Relaxed structures from a DFT study of interstitial N inside the layer in free-standing monolayer 1T-SnSe2

They can include metastable forms and reference structures, such as a clean host or a free molecule. Learned potentials proposed many of the starting structures, and made any amorphous part.

A slab (NSe72Sn36, charge +1), relaxed in r2SCAN+rVV10:
109
Lattice="22.8928 0 0 -11.4464 19.8258 0 0 0 19" pbc="T T F"
Se 11.901 17.725 7.511
Se 13.406 14.301 7.822
Se 9.525 7.713 7.939
Se 13.356 7.711 7.921
Se 11.427 11.041 7.87
Se 15.294 10.991 7.896
Se -5.659 14.315 7.934
Se 21.127 0.168 7.973
Se 5.707 1.116 8.045
Se 9.546 1.098 8.004
Se 13.373 1.088 8.009
Se 17.225 1.075 8.046
Se 7.614 4.398 8.007
Se 11.447 4.399 7.964
Se 15.278 4.398 7.972
Se 5.702 7.695 8.003
Se 17.202 7.676 7.972
Se -3.779 10.986 7.986
Se 0.007 10.985 8.042
Se 3.785 10.985 8.022
Se 7.615 11.049 7.951
Se -1.877 14.308 8.017
Se 9.509 14.509 7.966
Se -3.756 17.625 8
Se 0.018 17.61 8.031
Se -7.485 17.674 7.96
Se 19.178 4.332 8.117
Se 3.77 4.352 8.091
Se 1.881 7.642 8.06
Se -1.885 7.655 8.083
Se 1.907 14.304 8.059
Se 5.654 14.307 8.053
Se 7.431 17.542 8.094
Se 3.801 17.592 8.08
Se -0.073 4.267 8.222
Se 1.739 0.994 8.32
N 10.657 18.435 8.722
Sn -7.605 13.207 9.449
Sn 11.433 13.281 9.395
Sn -9.441 16.502 9.364
Sn 11.444 6.626 9.51
Sn 15.245 6.625 9.527
Sn -5.727 9.918 9.527
Sn 9.543 9.941 9.486
Sn 13.341 9.945 9.463
Sn 7.633 13.248 9.541
Sn -5.662 16.504 9.549
Sn 5.746 3.301 9.634
Sn 9.548 3.311 9.567
Sn 13.349 3.311 9.553
Sn 17.146 3.304 9.576
Sn 3.83 6.593 9.623
Sn 7.643 6.618 9.555
Sn 19.047 6.641 9.625
Sn -1.906 9.91 9.615
Sn 1.911 9.893 9.62
Sn 5.73 9.916 9.565
Sn -3.802 13.204 9.554
Sn 0.001 13.202 9.618
Sn 3.799 13.176 9.634
Sn -1.89 16.517 9.601
Sn 1.883 16.511 9.643
Sn -3.792 19.821 9.592
Sn -0.001 19.823 9.595
Sn 3.788 19.808 9.619
Sn 0.018 6.619 9.696
Sn 5.641 16.454 9.72
Sn 9.4 16.66 9.695
Sn 7.554 19.732 9.681
Sn -7.582 19.813 9.652
Sn 1.943 3.259 9.76
Sn -1.924 3.496 9.949
Sn -11.392 19.775 10.255
Se 11.489 15.563 10.94
Se 9.586 12.167 11.046
Se 13.327 12.177 11.004
Se -7.649 15.398 11.039
Se 11.46 2.218 11.147
Se 9.559 5.53 11.122
Se 13.352 5.529 11.105
Se 7.662 8.836 11.109
Se 11.455 8.848 11.06
Se 15.237 8.841 11.078
Se -5.746 12.121 11.091
Se 7.667 2.201 11.174
Se 15.257 2.216 11.158
Se 19.077 2.162 11.186
Se 5.75 5.516 11.181
Se 17.146 5.514 11.151
Se -3.852 8.837 11.17
Se 0.004 8.824 11.225
Se 3.832 8.802 11.177
Se -1.923 12.108 11.178
Se 1.899 12.089 11.207
Se 5.752 12.102 11.158
Se -3.814 15.398 11.154
Se -0.019 15.404 11.206
Se 7.619 15.38 11.238
Se -5.678 18.696 11.178
Se -1.899 18.724 11.178
Se 1.883 18.733 11.203
Se 3.879 2.166 11.277
Se 1.918 5.502 11.259
Se 3.761 15.379 11.257
Se -9.38 18.523 11.277
Se 5.648 18.733 11.261
Se -1.938 5.645 11.369
Se -0.048 2.27 11.465
Se 9.334 18.747 11.489

A slab (NSe72Sn36, charge +2, net moment 1 μB), relaxed in HSE06:
109
Lattice="22.9362 0 0 -11.4681 19.8634 0 0 0 19" pbc="T T F"
Se 20.999 0.491 7.609
Se 11.227 17.612 7.78
Se 9.561 1.114 8.045
Se 13.393 1.096 8.007
Se 17.239 1.086 7.982
Se 11.463 4.413 8.004
Se 15.298 4.415 7.957
Se 19.19 4.397 8.041
Se 9.544 7.721 8.017
Se 13.372 7.723 7.964
Se 17.21 7.733 7.966
Se -3.813 11.048 8
Se 7.624 11.028 8.039
Se 11.451 11.029 7.969
Se 15.279 11.055 7.953
Se 9.512 14.324 8.013
Se -5.748 14.384 8.008
Se -1.915 14.362 8.032
Se 13.336 14.404 7.968
Se -0.008 17.661 8.042
Se 5.738 1.133 8.114
Se 3.823 4.425 8.143
Se 7.635 4.417 8.075
Se -1.887 7.71 8.068
Se 1.907 7.695 8.093
Se 5.729 7.723 8.072
Se 0.003 11.034 8.053
Se 3.81 11.02 8.069
Se 1.909 14.345 8.065
Se 5.704 14.32 8.082
Se 7.55 17.55 8.056
Se 3.817 17.633 8.062
Se -7.701 17.727 8.105
Se -3.846 17.687 8.051
Se -0.019 4.33 8.2
Se 1.916 1.147 8.334
N 10.819 19.31 8.328
Sn 13.383 3.318 9.549
Sn 17.187 3.321 9.509
Sn 15.283 6.631 9.522
Sn 13.375 9.927 9.521
Sn -5.744 9.957 9.531
Sn -7.636 13.231 9.533
Sn 11.452 13.21 9.527
Sn 7.681 0.018 9.636
Sn 11.473 0.007 9.599
Sn 9.578 3.323 9.61
Sn 7.663 6.631 9.625
Sn 11.474 6.624 9.559
Sn -3.859 6.693 9.578
Sn 1.907 9.946 9.636
Sn 5.731 9.924 9.631
Sn 9.555 9.92 9.575
Sn -1.919 9.963 9.603
Sn 3.796 13.221 9.644
Sn 7.61 13.194 9.625
Sn -3.825 13.254 9.574
Sn -0.012 13.251 9.613
Sn -9.494 16.486 9.622
Sn 9.45 16.458 9.628
Sn -5.716 16.558 9.611
Sn -1.915 16.561 9.605
Sn 1.883 16.551 9.624
Sn 7.579 19.779 9.572
Sn 3.799 19.854 9.582
Sn 3.909 0.05 9.726
Sn 5.777 3.338 9.696
Sn 0.016 6.681 9.682
Sn 3.853 6.65 9.671
Sn 5.668 16.5 9.673
Sn 1.999 3.376 9.781
Sn -1.943 3.555 9.813
Sn 0.161 0.098 10.174
Se 15.329 2.217 11.107
Se 19.161 2.168 11.073
Se 13.407 5.523 11.107
Se 17.21 5.512 11.095
Se 11.49 8.839 11.116
Se 15.293 8.837 11.085
Se -3.856 8.866 11.141
Se -5.751 12.146 11.114
Se 9.575 12.138 11.142
Se 13.38 12.154 11.081
Se 11.47 15.458 11.094
Se 7.689 2.212 11.215
Se 11.506 2.216 11.15
Se 5.759 5.543 11.234
Se 9.591 5.53 11.164
Se 3.816 8.843 11.214
Se 7.665 8.839 11.178
Se -0.014 8.873 11.211
Se 1.889 12.145 11.202
Se 5.721 12.123 11.206
Se -1.934 12.156 11.165
Se -7.635 15.418 11.163
Se -3.829 15.448 11.164
Se 3.787 15.44 11.223
Se 7.626 15.404 11.225
Se -0.019 15.454 11.183
Se -5.706 18.743 11.225
Se 9.488 18.707 11.175
Se -1.898 18.761 11.181
Se 1.913 18.771 11.171
Se 5.722 18.781 11.181
Se 3.878 2.228 11.332
Se 1.904 5.568 11.278
Se -1.946 5.658 11.297
Se -9.494 18.623 11.334
Se -0.074 2.323 11.391

A slab (NSe72Sn36, charge +2, net moment 1 μB), relaxed in HSE06:
109
Lattice="22.9362 0 0 -11.4681 19.8634 0 0 0 19" pbc="T T F"
Se 9.565 1.101 7.744
Se 13.398 1.089 7.744
Se 7.656 4.421 7.734
Se 11.479 4.413 7.708
Se 15.311 4.401 7.709
Se 5.736 7.733 7.745
Se 9.561 7.736 7.709
Se 13.388 7.73 7.692
Se 17.227 7.708 7.718
Se 7.642 11.059 7.746
Se 11.467 11.059 7.711
Se 15.288 11.065 7.718
Se 5.744 1.118 7.778
Se 17.26 1.074 7.798
Se 19.183 4.322 7.788
Se 3.84 4.416 7.777
Se -1.891 7.691 7.785
Se 1.898 7.69 7.79
Se -3.815 11.039 7.753
Se -0.004 11.024 7.779
Se 3.809 11.028 7.775
Se -1.923 14.347 7.779
Se 1.905 14.342 7.794
Se -5.753 14.38 7.785
Se 5.72 14.355 7.819
Se 9.56 14.411 7.799
Se 13.334 14.452 7.789
Se -0.013 17.648 7.773
Se 3.824 17.639 7.818
Se -3.859 17.662 7.789
Se 21.169 0.812 7.912
Se 1.972 1.138 7.903
Se -0.011 4.318 7.9
Se 7.61 17.635 7.936
Se -7.734 17.695 7.9
Se 11.288 17.924 7.912
N 11.138 19.672 8.585
Sn 7.681 0.012 9.334
Sn 11.466 0.001 9.318
Sn 5.79 3.342 9.334
Sn 9.582 3.323 9.292
Sn 13.38 3.316 9.279
Sn 17.179 3.317 9.3
Sn -3.826 6.637 9.319
Sn 3.851 6.645 9.335
Sn 7.668 6.637 9.293
Sn 11.478 6.627 9.263
Sn 15.289 6.625 9.261
Sn -5.731 9.934 9.288
Sn -1.914 9.934 9.339
Sn 1.906 9.929 9.345
Sn 5.734 9.929 9.319
Sn 9.562 9.929 9.281
Sn 13.383 9.928 9.262
Sn -7.633 13.232 9.32
Sn -3.822 13.238 9.339
Sn -0.012 13.236 9.35
Sn 7.617 13.212 9.349
Sn 11.462 13.22 9.302
Sn -1.916 16.55 9.344
Sn 3.783 19.854 9.347
Sn 3.905 0.069 9.395
Sn 2.013 3.348 9.394
Sn 0.008 6.639 9.388
Sn 3.798 13.22 9.362
Sn 1.879 16.543 9.361
Sn 5.665 16.513 9.437
Sn -5.714 16.551 9.388
Sn -1.92 3.37 9.486
Sn -9.51 16.516 9.486
Sn 9.474 16.484 9.479
Sn 7.545 19.826 9.478
Sn 11.405 19.827 10.669
Se 9.58 5.531 10.847
Se 13.394 5.525 10.831
Se 11.482 8.836 10.832
Se 15.292 8.829 10.83
Se 7.676 2.222 10.886
Se 11.484 2.219 10.861
Se 15.295 2.215 10.871
Se 19.12 2.205 10.942
Se 1.93 5.522 10.94
Se 5.762 5.536 10.886
Se 17.206 5.514 10.851
Se -3.837 8.829 10.88
Se -0.002 8.836 10.924
Se 3.827 8.824 10.901
Se 7.664 8.836 10.862
Se -5.74 12.127 10.88
Se -1.922 12.132 10.908
Se 1.896 12.125 10.92
Se 5.723 12.113 10.912
Se 9.565 12.139 10.873
Se 13.378 12.144 10.852
Se -3.817 15.444 10.924
Se -0.02 15.443 10.919
Se 11.469 15.457 10.943
Se -5.721 18.774 10.94
Se -1.913 18.766 10.9
Se 1.883 18.763 10.911
Se 3.881 2.24 10.968
Se -1.928 5.562 10.967
Se -7.615 15.413 10.967
Se 3.775 15.422 10.96
Se 7.602 15.382 10.999
Se 5.654 18.757 10.998
Se 0.001 2.406 11.225
Se -9.384 18.662 11.225
Se 9.289 18.606 11.308

A slab (NSe72Sn36, charge +1), relaxed in HSE06:
109
Lattice="22.9362 0 0 -11.4681 19.8634 0 0 0 19" pbc="T T F"
Se 20.926 0.747 7.724
Se 11.106 17.767 7.717
Se 17.214 7.718 7.838
Se 15.292 11.048 7.84
Se 13.358 1.096 7.924
Se 17.159 1.093 7.871
Se 11.458 4.411 7.93
Se 15.278 4.412 7.858
Se 19.159 4.363 7.856
Se -1.879 7.702 7.908
Se 9.55 7.718 7.931
Se 13.371 7.72 7.863
Se -3.808 11.043 7.883
Se 0.008 11.025 7.934
Se 7.63 11.021 7.925
Se 11.461 11.027 7.859
Se 5.688 14.309 7.942
Se 9.529 14.315 7.869
Se -5.737 14.383 7.912
Se -1.916 14.357 7.935
Se 13.361 14.412 7.862
Se 3.765 17.635 7.942
Se 7.488 17.57 7.916
Se 9.561 1.113 7.982
Se 0.044 4.327 8.029
Se 7.645 4.414 8.014
Se 1.928 7.686 7.977
Se 5.746 7.723 7.982
Se 3.811 11.006 7.957
Se 1.897 14.337 7.954
Se -7.7 17.734 8.036
Se -3.848 17.688 7.979
Se -0.031 17.66 7.957
Se 5.771 1.128 8.062
Se 3.864 4.431 8.06
N 10.905 19.549 8.195
Se 2.015 1.16 8.254
Sn 17.181 3.303 9.399
Sn -3.831 6.635 9.417
Sn 15.29 6.624 9.409
Sn -5.73 9.932 9.41
Sn 13.382 9.93 9.41
Sn -7.635 13.225 9.421
Sn 11.452 13.229 9.399
Sn 9.468 16.529 9.434
Sn 7.574 19.801 9.443
Sn 11.471 0.005 9.524
Sn 9.582 3.324 9.548
Sn 13.383 3.315 9.469
Sn -1.931 3.391 9.528
Sn 0.01 6.629 9.521
Sn 7.67 6.636 9.548
Sn 11.48 6.628 9.474
Sn -1.912 9.931 9.468
Sn 1.908 9.926 9.519
Sn 5.741 9.932 9.524
Sn 9.563 9.933 9.47
Sn -3.822 13.239 9.47
Sn -0.009 13.236 9.504
Sn 3.803 13.218 9.517
Sn 7.627 13.222 9.475
Sn -9.488 16.49 9.542
Sn 1.881 16.547 9.517
Sn 5.668 16.515 9.512
Sn -5.719 16.556 9.525
Sn -1.917 16.552 9.519
Sn 3.793 19.858 9.476
Sn 7.687 0.021 9.576
Sn 5.784 3.339 9.642
Sn 3.862 6.646 9.575
Sn 3.919 0.069 9.678
Sn 2.019 3.358 9.674
Sn 0.128 0.073 10.113
Se 15.31 2.218 11.016
Se 19.118 2.211 10.962
Se 13.413 5.532 11.014
Se 17.214 5.511 10.96
Se -3.839 8.822 10.995
Se 15.301 8.833 10.967
Se 11.497 8.85 11.015
Se -5.745 12.124 10.997
Se -1.929 12.127 11.045
Se 9.577 12.152 11.016
Se 13.38 12.152 10.962
Se 7.65 15.424 11.048
Se 11.472 15.456 10.961
Se 11.505 2.218 11.08
Se -1.939 5.549 11.06
Se 9.601 5.543 11.089
Se -0.017 8.831 11.068
Se 3.822 8.846 11.107
Se 7.675 8.855 11.081
Se 1.895 12.131 11.081
Se 5.736 12.137 11.076
Se -7.625 15.405 11.069
Se -3.826 15.431 11.071
Se -0.014 15.437 11.081
Se 3.801 15.436 11.089
Se -1.897 18.749 11.107
Se 9.456 18.702 11.093
Se 1.909 18.762 11.076
Se 5.71 18.775 11.052
Se 7.702 2.218 11.159
Se 1.904 5.559 11.155
Se 5.772 5.561 11.159
Se -5.701 18.732 11.158
Se -0.081 2.332 11.255
Se 3.902 2.253 11.283
Se -9.489 18.629 11.26

A slab (NSe72Sn36, charge +1), relaxed in HSE06:
109
Lattice="22.9362 0 0 -11.4681 19.8634 0 0 0 19" pbc="T T F"
Se 13.384 7.729 7.74
Se 17.22 7.708 7.728
Se 15.284 11.061 7.731
Se 5.842 1.136 7.786
Se 9.602 1.113 7.797
Se 13.386 1.092 7.801
Se 17.193 1.074 7.82
Se 19.163 4.319 7.779
Se 7.686 4.438 7.796
Se 11.486 4.418 7.776
Se 15.3 4.402 7.753
Se 3.906 4.492 7.786
Se -1.894 7.697 7.771
Se 1.916 7.702 7.795
Se 9.569 7.74 7.779
Se 5.766 7.76 7.799
Se -3.816 11.04 7.757
Se -0.002 11.027 7.795
Se 3.813 11.022 7.82
Se 7.639 11.047 7.807
Se 11.461 11.05 7.759
Se -1.92 14.348 7.796
Se 1.899 14.338 7.835
Se -5.751 14.375 7.774
Se 9.528 14.352 7.827
Se 13.321 14.435 7.784
Se -3.841 17.671 7.795
Se -0.017 17.653 7.818
Se 21.027 0.747 7.867
Se 2.121 1.225 7.852
Se -0.012 4.317 7.852
Se 5.698 14.327 7.863
Se 3.789 17.632 7.86
Se 7.539 17.592 7.939
Se -7.736 17.694 7.854
Se 11.163 17.829 7.871
N 10.964 19.568 8.481
Sn 3.91 0.12 9.326
Sn 2.06 3.327 9.325
Sn 13.385 3.317 9.342
Sn 17.183 3.307 9.329
Sn -3.819 6.622 9.308
Sn 0.016 6.611 9.349
Sn 11.486 6.631 9.331
Sn 15.296 6.625 9.294
Sn -5.729 9.934 9.292
Sn -1.914 9.924 9.337
Sn 9.565 9.933 9.348
Sn 13.386 9.934 9.298
Sn -7.643 13.245 9.313
Sn -3.831 13.244 9.339
Sn 11.455 13.227 9.336
Sn 7.688 0.03 9.36
Sn 11.466 0.006 9.375
Sn -1.911 3.342 9.446
Sn 5.8 3.348 9.373
Sn 9.589 3.327 9.362
Sn 3.869 6.643 9.36
Sn 7.676 6.641 9.364
Sn 1.903 9.916 9.364
Sn 5.739 9.927 9.38
Sn -0.019 13.231 9.373
Sn 3.792 13.211 9.404
Sn 7.616 13.206 9.396
Sn -9.531 16.538 9.448
Sn 1.869 16.542 9.402
Sn -5.735 16.572 9.352
Sn -1.929 16.553 9.364
Sn 3.777 19.856 9.39
Sn 5.655 16.507 9.461
Sn 9.46 16.476 9.474
Sn 7.532 19.818 9.467
Sn 11.39 19.818 10.486
Se 7.691 2.231 10.937
Se 11.493 2.223 10.927
Se 15.295 2.22 10.92
Se 19.109 2.229 10.936
Se -1.918 5.546 10.931
Se 1.919 5.483 10.906
Se 5.777 5.544 10.938
Se 9.596 5.539 10.916
Se 13.409 5.533 10.885
Se 17.216 5.522 10.863
Se -3.833 8.82 10.874
Se -0.008 8.809 10.914
Se 3.815 8.812 10.936
Se 7.671 8.84 10.931
Se 11.497 8.843 10.888
Se 15.305 8.835 10.852
Se -5.745 12.132 10.876
Se -1.935 12.124 10.913
Se 1.882 12.113 10.948
Se 9.569 12.135 10.927
Se 13.391 12.146 10.869
Se -7.625 15.431 10.934
Se -0.037 15.437 10.947
Se 11.486 15.434 10.943
Se -3.843 15.452 10.916
Se -5.76 18.785 10.907
Se -1.929 18.762 10.934
Se 3.913 2.259 10.978
Se 5.715 12.108 10.965
Se 3.769 15.419 10.997
Se 7.602 15.377 11.023
Se 1.876 18.759 10.961
Se 5.65 18.761 11.019
Se -0.013 2.371 11.151
Se -9.421 18.668 11.153
Se 9.291 18.608 11.272

A slab (NSe72Sn36, charge -1), relaxed in r2SCAN+rVV10:
109
Lattice="22.8928 0 0 -11.4464 19.8258 0 0 0 19" pbc="T T F"
Se 11.945 17.34 7.558
Se 13.487 14.149 7.947
Se -7.416 17.593 7.945
Se 5.717 1.088 8.009
Se 3.78 4.373 8.022
Se 7.62 4.406 8.035
Se 1.897 7.699 8.05
Se 5.716 7.715 8.031
Se 9.533 7.72 8.036
Se 15.328 10.948 8.041
Se 11.454 11.027 8.011
Se 7.641 11.063 8.026
Se -5.64 14.271 8.032
Se -3.723 17.598 8.041
Se 1.778 0.988 8.054
Se 9.536 1.099 8.062
Se 13.334 1.112 8.111
Se -0.051 4.387 8.081
Se 11.436 4.412 8.072
Se 15.242 4.418 8.11
Se 19.047 4.418 8.127
Se -1.908 7.689 8.088
Se 13.354 7.714 8.062
Se 17.181 7.687 8.089
Se -3.78 10.982 8.074
Se 0.018 11.004 8.071
Se 3.82 11.029 8.052
Se -1.861 14.304 8.075
Se 1.926 14.329 8.092
Se 5.714 14.371 8.085
Se 9.57 14.484 8.057
Se 0.027 17.624 8.091
Se 3.79 17.642 8.13
Se 17.126 1.125 8.162
Se 20.87 1.148 8.174
Se 7.532 17.699 8.175
N 10.713 18.047 8.642
Sn 11.479 13.272 9.54
Sn -9.392 16.437 9.475
Sn -7.662 19.769 9.537
Sn 1.865 3.223 9.594
Sn 5.695 3.279 9.589
Sn 9.513 3.309 9.63
Sn 0.005 6.579 9.646
Sn 3.804 6.582 9.601
Sn 7.62 6.615 9.603
Sn 11.43 6.628 9.63
Sn 1.928 9.901 9.631
Sn 5.739 9.935 9.604
Sn 9.546 9.949 9.592
Sn 13.358 9.932 9.614
Sn -7.576 13.161 9.592
Sn -3.776 13.194 9.632
Sn 7.678 13.293 9.599
Sn -5.646 16.502 9.591
Sn -3.83 19.812 9.613
Sn 11.425 0.005 9.669
Sn 15.223 0.02 9.719
Sn 13.326 3.321 9.679
Sn 17.134 3.328 9.717
Sn 20.942 3.301 9.716
Sn 15.247 6.624 9.667
Sn 19.068 6.598 9.682
Sn -5.705 9.884 9.651
Sn -1.885 9.891 9.65
Sn 0.03 13.207 9.652
Sn 3.843 13.227 9.651
Sn -1.874 16.52 9.652
Sn 1.912 16.534 9.686
Sn 5.704 16.56 9.719
Sn 19.01 0.039 9.785
Sn 9.507 16.678 9.758
Sn 11.295 19.773 9.761
Se 3.801 2.145 11.145
Se 9.581 12.158 11.149
Se -7.595 15.4 11.135
Se 11.536 15.463 11.086
Se -9.53 18.627 11.085
Se 7.604 2.199 11.184
Se 11.402 2.22 11.234
Se 1.917 5.462 11.183
Se 5.712 5.492 11.169
Se 9.512 5.522 11.196
Se 13.317 5.537 11.233
Se -3.802 8.808 11.241
Se 0.025 8.793 11.217
Se 3.836 8.798 11.182
Se 7.638 8.828 11.171
Se 11.437 8.836 11.186
Se 15.247 8.827 11.225
Se -5.693 12.102 11.21
Se -1.88 12.098 11.224
Se 1.935 12.101 11.22
Se 5.765 12.128 11.187
Se 13.359 12.126 11.163
Se -3.789 15.401 11.21
Se 0.009 15.41 11.243
Se -5.73 18.715 11.162
Se -1.929 18.73 11.225
Se -0.008 2.192 11.262
Se 15.202 2.238 11.284
Se 19.006 2.266 11.327
Se -1.905 5.516 11.259
Se 17.134 5.543 11.27
Se 3.809 15.413 11.264
Se 7.637 15.433 11.265
Se 1.859 18.738 11.272
Se 5.634 18.755 11.328
Se 9.378 18.816 11.442

A slab (NSe72Sn36, charge -1, net moment 2 μB), relaxed in r2SCAN+rVV10:
109
Lattice="22.8928 0 0 -11.4464 19.8258 0 0 0 19" pbc="T T F"
Se 11.965 17.334 7.54
Se 1.793 0.994 8.14
Se 5.712 1.081 8.109
Se 9.515 1.099 8.139
Se -0.05 4.378 8.142
Se 3.785 4.368 8.099
Se 7.612 4.391 8.105
Se 11.432 4.413 8.135
Se 1.902 7.711 8.117
Se 5.706 7.721 8.096
Se 9.541 7.733 8.105
Se 13.343 7.731 8.138
Se 3.813 11.021 8.119
Se 11.458 11.033 8.109
Se 7.649 11.061 8.102
Se 13.478 14.259 8.142
Se 5.725 14.377 8.146
Se 9.577 14.471 8.142
Se -7.521 17.545 8.141
Se 13.332 1.12 8.167
Se 17.118 1.13 8.2
Se 20.89 1.138 8.207
Se 15.234 4.414 8.165
Se 19.048 4.417 8.177
Se -1.921 7.703 8.157
Se 17.177 7.712 8.163
Se -3.798 10.989 8.177
Se 0.008 11.011 8.154
Se 15.308 10.989 8.157
Se -5.669 14.287 8.19
Se -1.876 14.317 8.179
Se 1.909 14.334 8.161
Se -3.771 17.595 8.158
Se 0.003 17.615 8.167
Se 3.793 17.641 8.181
Se 7.556 17.687 8.209
N 10.844 17.974 8.735
Sn 11.424 0.009 9.74
Sn 1.869 3.253 9.674
Sn 5.699 3.291 9.674
Sn 9.514 3.311 9.701
Sn 13.323 3.322 9.737
Sn 0.001 6.591 9.715
Sn 3.804 6.594 9.673
Sn 7.617 6.616 9.672
Sn 11.427 6.625 9.7
Sn 15.243 6.623 9.737
Sn 19.068 6.604 9.746
Sn -1.888 9.894 9.74
Sn 1.922 9.905 9.706
Sn 5.731 9.931 9.675
Sn 9.539 9.939 9.675
Sn 13.355 9.926 9.716
Sn 0.027 13.21 9.742
Sn 3.832 13.225 9.718
Sn 11.457 13.246 9.676
Sn 7.657 13.276 9.678
Sn -7.653 19.801 9.675
Sn -3.828 19.818 9.717
Sn 15.219 0.022 9.767
Sn 19.004 0.043 9.817
Sn 17.129 3.331 9.764
Sn 20.942 3.315 9.761
Sn -5.704 9.885 9.751
Sn -7.566 13.152 9.761
Sn -3.771 13.191 9.764
Sn -9.343 16.405 9.757
Sn -5.636 16.496 9.761
Sn -1.874 16.519 9.753
Sn 1.908 16.532 9.751
Sn 5.696 16.554 9.764
Sn 9.476 16.645 9.812
Sn 11.305 19.823 9.811
Se 5.701 5.492 11.247
Se 7.633 8.837 11.248
Se 11.517 15.484 11.211
Se -9.563 18.631 11.207
Se -0.016 2.207 11.33
Se 3.795 2.18 11.25
Se 7.599 2.211 11.27
Se 11.408 2.231 11.303
Se 15.209 2.234 11.336
Se -1.913 5.506 11.322
Se 1.92 5.469 11.259
Se 9.517 5.519 11.268
Se 13.311 5.525 11.302
Se 17.147 5.531 11.331
Se -3.801 8.797 11.327
Se 0.028 8.803 11.298
Se 3.831 8.802 11.257
Se 11.424 8.834 11.27
Se 15.25 8.829 11.314
Se -5.692 12.072 11.348
Se -1.863 12.089 11.332
Se 1.93 12.095 11.3
Se 5.764 12.124 11.262
Se 9.549 12.143 11.252
Se 13.351 12.119 11.295
Se -3.763 15.414 11.349
Se 0.019 15.414 11.33
Se 3.817 15.426 11.326
Se 7.623 15.432 11.332
Se -5.731 18.724 11.294
Se -1.931 18.725 11.317
Se 1.876 18.733 11.335
Se 19.026 2.263 11.365
Se -7.547 15.371 11.364
Se 5.647 18.74 11.367
Se 9.417 18.796 11.46

A slab (NSe72Sn36, charge -2, net moment 1 μB), relaxed in r2SCAN+rVV10:
109
Lattice="22.8928 0 0 -11.4464 19.8258 0 0 0 19" pbc="T T F"
Se 11.596 17.538 7.549
Se 1.898 1.092 7.735
Se 5.727 1.104 7.725
Se 11.449 11.013 7.729
Se 15.293 10.978 7.717
Se 13.423 14.249 7.656
Se -5.656 14.281 7.702
Se 9.545 14.334 7.737
Se -7.536 17.6 7.654
Se -3.767 17.616 7.713
Se 9.535 1.112 7.751
Se 13.328 1.114 7.798
Se 3.76 4.399 7.815
Se 7.609 4.431 7.774
Se 11.412 4.428 7.773
Se 15.24 4.426 7.8
Se -1.895 7.682 7.83
Se 1.895 7.685 7.842
Se 5.701 7.726 7.822
Se 9.508 7.719 7.776
Se 13.345 7.711 7.755
Se 17.184 7.681 7.781
Se -3.766 10.988 7.767
Se 0.022 11.003 7.815
Se 3.833 11.041 7.842
Se 7.611 11.068 7.818
Se -1.859 14.291 7.765
Se 1.94 14.324 7.828
Se 0.034 17.627 7.777
Se 17.135 1.124 7.885
Se 20.888 1.055 7.925
Se -0.041 4.372 7.863
Se 19.063 4.395 7.853
Se 5.734 14.373 7.864
Se 3.82 17.643 7.851
Se 7.624 17.732 7.924
Sn -9.468 16.482 9.198
Sn 9.691 16.576 9.242
Sn 11.477 19.669 9.241
Sn 5.696 3.296 9.346
Sn 9.508 3.316 9.343
Sn 11.423 6.632 9.346
Sn -5.706 9.898 9.331
Sn 9.535 9.943 9.349
Sn 13.365 9.924 9.308
Sn -7.591 13.193 9.266
Sn -3.784 13.201 9.317
Sn 11.492 13.221 9.273
Sn -5.681 16.502 9.264
Sn -1.885 16.517 9.327
Sn -7.61 19.788 9.27
Sn -3.818 19.814 9.303
Sn 11.412 0.005 9.35
Sn 15.184 0.024 9.426
Sn 1.861 3.227 9.409
Sn 13.312 3.331 9.376
Sn 17.112 3.363 9.428
Sn -0.007 6.573 9.425
Sn 3.8 6.587 9.405
Sn 7.611 6.622 9.368
Sn 15.243 6.639 9.354
Sn 19.072 6.59 9.402
Sn -1.889 9.893 9.381
Sn 1.921 9.907 9.414
Sn 5.735 9.94 9.407
Sn 0.027 13.213 9.381
Sn 3.845 13.244 9.425
Sn 7.676 13.298 9.41
Sn 1.923 16.538 9.399
Sn 18.932 0.086 9.545
Sn 20.953 3.25 9.476
Sn 5.755 16.58 9.476
N 10.28 18.298 10.364
Se -7.577 15.392 10.822
Se 11.567 15.369 10.816
Se -9.433 18.65 10.815
Se 3.823 2.138 10.914
Se 7.619 2.185 10.904
Se 11.389 2.211 10.93
Se 9.519 5.519 10.926
Se 13.32 5.555 10.932
Se 11.457 8.833 10.907
Se 15.243 8.833 10.911
Se -5.7 12.116 10.884
Se -1.901 12.114 10.935
Se 9.6 12.145 10.917
Se 13.387 12.107 10.859
Se -3.802 15.403 10.881
Se 0.008 15.421 10.948
Se -5.697 18.704 10.855
Se -1.935 18.733 10.906
Se -0.022 2.029 10.953
Se 15.181 2.251 10.986
Se -1.913 5.503 11.007
Se 1.898 5.457 10.986
Se 5.726 5.5 10.952
Se 17.098 5.577 10.974
Se -3.809 8.807 10.95
Se -0.002 8.795 10.982
Se 3.835 8.801 10.983
Se 7.64 8.815 10.953
Se 1.922 12.128 10.982
Se 5.763 12.152 10.988
Se 3.818 15.43 11.006
Se 7.772 15.53 10.954
Se 1.812 18.754 10.971
Se 18.942 2.367 11.073
Se 5.514 18.762 11.072
Se 9.052 19.006 11.451
